Relaxed structures from a DFT study of a free-standing (110) film of 8 cation layers cut from monoclinic (P21/c) ZrO2; with 1 HCl taken up on each face per 39 Å² cell

They can include metastable forms, forms that only their symmetry keeps from distorting, and reference structures, such as a clean host or a free molecule. Many lattices were held, and may come from another functional. Learned potentials proposed many of the starting structures, and made any amorphous part.

A film (2 Cl, 2 H, 32 O and 16 Zr atoms), relaxed in r2SCAN+rVV10:
52
Lattice="5.2913 0 0 -0.8144 7.2829 0 0 0 30.9" pbc="T T F"
Cl 3.748 4.453 6.987
H 2.136 5.828 8.245
O 0.546 1.978 8.993
O 3.315 2.024 8.992
O 2.077 6.466 8.972
Zr 4.628 3.687 9.15
Zr 4.603 0.407 9.465
O -0.598 5.829 9.544
O 1.126 4.08 10.244
Zr 2.001 2.234 10.55
Zr 1.076 6.032 10.829
O 3.725 3.525 10.95
O 3.337 0.449 11.12
O 0.697 0.542 11.102
O -0.26 5.525 12.541
O 2.37 5.588 12.515
O 1.954 2.678 12.637
Zr 4.616 0.014 12.81
Zr 3.716 3.853 12.972
O 4.591 2.017 13.281
O 1.106 0.291 13.972
Zr 1.147 5.733 14.287
Zr 1.094 2.297 14.457
O 2.943 6.91 14.61
O -0.144 4.071 14.694
O 2.501 4.012 14.764
O 2.381 1.832 16.134
O 5.026 1.772 16.204
O 1.125 6.217 16.289
Zr 3.788 3.547 16.44
Zr 3.736 0.111 16.612
O 3.776 5.552 16.927
O 0.292 3.826 17.615
Zr 1.167 1.99 17.926
Zr 0.267 5.828 18.088
O 2.93 3.164 18.261
O 2.514 0.255 18.384
O 5.143 0.318 18.357
O 4.187 5.3 19.796
O 1.547 5.393 19.778
O 1.158 2.319 19.947
Zr 2.994 7.094 20.068
Zr 2.883 3.61 20.347
O 3.757 1.763 20.655
O 0.193 0.014 21.352
Zr 0.281 5.434 21.432
Zr 0.256 2.156 21.748
O 1.569 3.818 21.906
O 4.338 3.865 21.905
O 1.994 6.656 21.926
H 2.752 0.01 22.655
Cl 1.128 1.387 23.913
